Relaxed structures: bilayer Mo6AgTe6

The layers stand free in vacuum.

One layer alone (1 Ag, 6 Mo and 6 Te atoms), relaxed in r2SCAN+rVV10:
13
Lattice="4.5714 0 0 -2.2856 9.1088 0 0 0 29.16" pbc="T T F"
Te 2.286 8.295 15.3
Te 2.286 2.161 16.464
Mo 0 8.503 16.986
Te 0 5.717 17.137
Mo 0 0.799 17.586
Mo 2.286 7.283 17.919
Ag 2.286 4.138 18.499
Mo 2.286 0.987 19.078
Mo 0 7.471 19.411
Te 0 2.552 19.86
Mo 2.286 8.875 20.011
Te 2.286 6.11 20.534
Te 0 9.084 21.697
